Relaxed surfaces of CsFeC2O6 (R-3)

Miller indices refer to the conventional cell with roughly a = 4.9 Å, c = 20.1 Å. A slab's termination, or an adsorbate's site, needn't be the most stable one. Unless it was free, the lattice is the bulk crystal's, which may come from another functional.

A (10-14) slab (16 C, 8 Cs, 8 Fe and 48 O atoms), relaxed in r2SCAN:
80
Lattice="9.7623 0 0 4.8726 8.8365 0 0 0 28.7384" pbc="T T F"
O 7.549 6.968 8.479
O 12.43 6.97 8.477
O 1.529 2.026 9.154
O 6.409 2.026 9.153
Cs 5.002 5.251 9.161
Cs 9.884 5.251 9.161
C 7.26 7.923 9.211
C 12.141 7.924 9.21
O 6.005 8.176 9.516
O 10.886 8.176 9.515
O 3.676 2.473 9.6
O 8.557 2.472 9.6
Fe 4.889 0.905 9.807
Fe 9.77 0.905 9.807
O 8.166 8.661 9.806
O 13.047 8.661 9.806
C 2.421 2.61 9.866
C 7.302 2.61 9.866
O 2.054 3.423 10.794
O 6.935 3.423 10.794
O 5.276 1.037 11.69
O 10.158 1.037 11.69
O 4.024 4.859 12.289
O 8.905 4.859 12.289
C 4.865 1.932 12.538
C 9.747 1.933 12.537
O 3.61 2.064 12.73
O 8.491 2.064 12.73
Fe 2.444 3.712 12.734
Fe 7.325 3.712 12.734
Cs 7.427 8.006 12.678
Cs 12.309 8.007 12.679
O 6.138 5.296 12.811
O 11.019 5.296 12.81
C 4.883 5.41 13.072
C 9.765 5.41 13.071
O 5.721 2.57 13.231
O 10.602 2.57 13.23
O 4.492 6.161 14.03
O 9.374 6.161 14.029
O 2.86 3.881 14.709
O 7.741 3.881 14.709
O 6.513 7.472 15.508
O 11.394 7.472 15.508
C 7.35 4.631 15.667
C 12.231 4.631 15.667
O 6.095 4.746 15.928
O 10.976 4.746 15.928
Fe 4.908 6.33 16.004
Fe 9.789 6.329 16.004
O 8.623 7.978 16.008
O 13.504 7.978 16.009
Cs 4.806 2.035 16.06
Cs 9.687 2.035 16.059
C 7.368 8.109 16.201
C 12.249 8.109 16.201
O 3.329 5.182 16.45
O 8.21 5.182 16.449
O 2.085 0.168 17.048
O 6.965 0.168 17.049
O 5.298 6.618 17.945
O 10.179 6.618 17.944
Fe 2.472 0.3 18.932
Fe 7.353 0.3 18.932
O 4.068 1.381 18.933
O 8.949 1.381 18.933
C 4.932 7.432 18.873
C 9.813 7.432 18.873
O 8.558 7.569 19.138
O 13.439 7.569 19.139
O 1.347 1.866 19.223
O 6.228 1.866 19.223
C 4.973 2.118 19.527
C 9.855 2.118 19.528
Cs 7.232 4.79 19.577
Cs 12.112 4.79 19.577
O 5.824 8.016 19.585
O 10.705 8.016 19.585
O 4.684 3.074 20.26
O 9.565 3.072 20.262

A (0001) slab (8 C, 4 Cs, 4 Fe and 24 O atoms), relaxed in r2SCAN:
40
Lattice="4.8827 0 0 -0.0094 8.4589 0 0 0 29.9971" pbc="T T F"
Cs 2.383 4.187 8.532
O 4.545 4.05 10.334
O 1.564 6.106 10.411
O 3.679 6.774 10.364
O 4.003 1.892 10.465
O 1.257 2.528 10.507
C 0.006 2.806 10.482
C 2.431 7.065 10.462
O 2.032 8.272 10.508
Fe 2.454 1.369 11.637
Fe 4.859 5.682 11.555
C 2.413 4.226 12.683
O 1.159 4.498 12.71
O 3.279 5.178 12.677
O 3.644 0.274 12.808
O 0.887 0.922 12.823
O 2.809 3.007 12.778
O 0.374 7.217 12.752
C 0.003 8.448 12.75
Cs 0.001 2.843 14.995
Cs 2.431 6.996 15.002
O 1.554 0.457 17.174
O 3.68 1.106 17.189
C 2.429 1.391 17.247
O 2.058 2.621 17.245
O 4.506 6.831 17.219
O 4.036 4.661 17.32
O 1.273 5.341 17.288
C 0.019 5.612 17.315
Fe 4.871 0.011 18.36
Fe 2.455 4.156 18.442
O 0.4 1.567 19.489
C 0.001 2.773 19.535
C 2.426 7.033 19.515
O 1.175 7.31 19.49
O 3.312 7.946 19.532
O 3.636 3.065 19.634
O 0.868 3.732 19.586
O 2.77 5.789 19.663
Cs 0.049 5.651 21.465

A (10-17) slab (12 C, 6 Cs, 6 Fe and 36 O atoms, net moment 0.2 μB), relaxed in r2SCAN with the first 22 atoms held:
60
Lattice="4.8827 0 0 2.4296 12.002 0 0 0 30.2646" pbc="T T F"
O 5.741 6.701 12.477
Cs 2.437 3.483 12.989
O 4.015 0.266 13.5
O 2.816 8.393 13.649
O 1.252 0.82 13.88
C 4.882 1.022 14.07
Fe 4.87 11.226 14.188
C 2.428 9.427 14.306
O 6.057 9.629 14.496
O 4.494 2.056 14.728
O 3.295 10.184 14.877
Cs 4.873 6.966 15.388
O 1.569 3.749 15.899
O 5.253 11.876 16.048
O 3.689 4.303 16.28
C 2.436 4.505 16.469
Fe 4.877 2.707 16.588
C 2.435 0.908 16.706
O 1.182 1.11 16.895
O 2.048 5.539 17.127
O 3.302 1.665 17.276
Cs 2.427 10.449 17.787
Cs 4.815 8.181 8.395
O 1.393 5.274 8.681
O 3.585 5.641 8.929
O 2.614 1.163 9.059
C 2.354 5.946 9.188
C 2.319 2.297 9.474
O 1.059 2.654 9.562
Fe 4.801 4.207 9.599
O 3.211 3.137 9.936
O 2.116 7.026 9.853
Cs 0.009 0.042 10.65
O 3.976 8.794 11.049
O 5.229 4.859 11.354
O 6.11 9.311 11.368
C 4.866 9.543 11.615
Fe 2.427 7.766 11.816
C 4.856 5.949 11.958
O 3.609 6.166 12.099
O 4.509 10.558 12.291
O 4.056 7.16 18.201
O 5.303 3.36 18.42
O 6.178 7.755 18.541
C 4.927 7.934 18.708
Fe 2.459 6.152 19.03
C 4.897 4.393 19.08
O 3.638 4.574 19.238
O 4.533 9.023 19.306
O 5.747 5.156 19.654
Cs 2.332 2.167 20.605
O 6.532 10.636 20.742
O 2.872 6.959 20.754
O 3.806 11.206 20.974
Fe 4.908 9.576 21.105
C 2.536 11.498 21.149
C 2.49 7.966 21.445
O 4.682 0.614 21.597
O 6.113 8.157 21.651
O 3.359 8.748 21.974
